Relaxed point defects in LaBiOS2 (P4/nmm)

Each is one defect in a periodic cell, named by the atoms that it adds and removes. Nearby atoms may have rearranged, and its site needn't be the most stable one. Unless it was free, the lattice is the bulk crystal's, which may come from another functional.

One S vacancy (Bi16La16O16S31), relaxed in r2SCAN+rVV10:
79
Lattice="8.0621 8.0621 0 -8.0621 8.0621 0 0 16.1242 13.9763" pbc="T T T"
O -3.02 3.044 0.018
O -5.036 5.058 0.009
O -1.015 5.059 0.005
O 3.029 5.059 0.005
O -3.027 7.074 0.01
O 1.007 7.077 0.003
O 5.041 7.074 0.01
O -1.014 9.089 0.01
O 3.028 9.089 0.01
O -3.028 11.106 0.018
O 1.007 11.104 0.007
O -1.012 13.12 0.009
La 1.007 5.051 1.243
La -7.055 9.099 1.227
La -3.025 5.06 1.268
La -3.032 9.088 1.261
La 1.007 9.087 1.261
La 5.046 9.088 1.261
La -3.023 13.122 1.268
La 1.007 13.121 1.255
S -1.017 7.076 2.671
S 3.031 7.076 2.671
S -5.092 11.108 2.684
S -1.005 11.107 2.67
S 3.02 11.107 2.67
S 7.106 11.108 2.684
S -0.99 15.152 2.694
S 3.004 15.152 2.694
Bi -1.05 7.102 5.162
Bi -0.999 11.12 5.161
Bi 3.013 11.12 5.161
Bi -1.053 15.121 5.19
Bi 3.067 15.121 5.19
Bi -4.998 15.164 5.162
Bi -0.628 19.017 5.158
Bi 2.642 19.017 5.158
S 1.007 8.962 5.463
S 1.007 12.885 5.49
S -2.776 13.216 5.451
S 4.79 13.216 5.451
S -3.036 16.954 5.469
S 5.05 16.954 5.469
S 1.007 21.052 5.51
S -1.005 10.952 8.517
S -5.029 14.988 8.517
S -5.043 19.014 8.517
S -0.982 19.005 8.51
S 2.996 19.005 8.51
S -1.019 23.05 8.517
S -1.018 14.975 8.557
S 3.032 14.975 8.557
Bi 1.007 13.14 8.831
Bi -3.03 17.181 8.816
Bi 1.007 17.2 8.835
Bi 5.044 17.181 8.816
Bi -3.032 21.223 8.809
Bi 1.007 21.224 8.835
Bi 5.046 21.223 8.809
Bi 1.007 25.25 8.816
S 1.007 17.145 11.295
S -3.026 17.153 11.305
S -7.055 21.17 11.318
S -3.024 21.181 11.301
S 1.007 21.186 11.317
S 5.038 21.181 11.301
S -3.022 25.215 11.305
S 1.007 25.215 11.308
La -1.02 19.172 12.724
La 3.034 19.172 12.724
La -5.033 23.187 12.727
La -1.011 23.2 12.736
La 3.026 23.2 12.736
La 7.047 23.187 12.727
La -1.01 27.225 12.739
La 3.024 27.225 12.739
O 1.007 19.17 13.937
O -1.01 17.15 13.962
O -7.055 23.195 13.966
O -5.038 25.212 13.962
